Relaxed crystal structures

LiCoO2 (P63mc), relaxed in r2SCAN+U:
{"group": "P6_3mc", "cell": {"a": 2.795, "c": 9.499}, "sites": [["Li", "2b", "1/3", "2/3", 0.238], ["Co", "2b", "2/3", "1/3", -0.0047], ["O", "2a", 0, 0, 0.1043], ["O", "2b", "2/3", "1/3", 0.3868]]}

LiCoO2 (R3m), relaxed in r2SCAN+U:
{"group": "R3m", "cell": {"a": 2.791, "c": 14.642}, "sites": [["Li", "3a", 0, 0, 0.171], ["Co", "3a", 0, 0, -0.0005], ["O", "3a", 0, 0, 0.4032], ["O", "3a", 0, 0, 0.5952]]}

LiCoAl2O5 (P2/m), relaxed in r2SCAN+U:
{"group": "P2/m", "cell": {"a": 4.624, "b": 2.956, "c": 6.385, "beta": 94.39}, "sites": [["Li", "1f", 0, 0.5, 0.5], ["Co", "1a", 0, 0, 0], ["Al", "2n", 0.5824, 0.5, 0.2401], ["O", "2n", 0.2536, 0.5, 0.0752], ["O", "2m", 0.8115, 0, 0.2542], ["O", "1h", 0.5, 0.5, 0.5]]}

LiCo3O5 (Cm), relaxed in r2SCAN+U:
{"group": "Cm", "cell": {"a": 9.651, "b": 2.791, "c": 6.875, "beta": 122.03}, "sites": [["Li", "2a", 0.2, 0, 0.8], ["Co", "2a", -0.0014, 0, -0.0553], ["Co", "2a", 0.5888, 0, 0.346], ["Co", "2a", 0.3958, 0, 0.5327], ["O", "2a", 0.5749, 0, 0.8347], ["O", "2a", 0.4187, 0, 0.0426], ["O", "2a", 0.1743, 0, 0.2581], ["O", "2a", 0.8121, 0, 0.6291], ["O", "2a", 0.0064, 0, 0.4623]]}

LiCoO2 (P63/mmc), relaxed in r2SCAN+U:
{"group": "P6_3/mmc", "cell": {"a": 2.8, "c": 9.645}, "sites": [["Li", "2d", "1/3", "2/3", 0.75], ["Co", "2a", 0, 0, 0], ["O", "4f", "1/3", "2/3", 0.1065]]}

LiCoO2 (P-3m1), relaxed in r2SCAN+U:
{"group": "P-3m1", "cell": {"a": 2.781, "c": 4.839}, "sites": [["Li", "1b", 0, 0, 0.5], ["Co", "1a", 0, 0, 0], ["O", "2d", "1/3", "2/3", 0.2158]]}
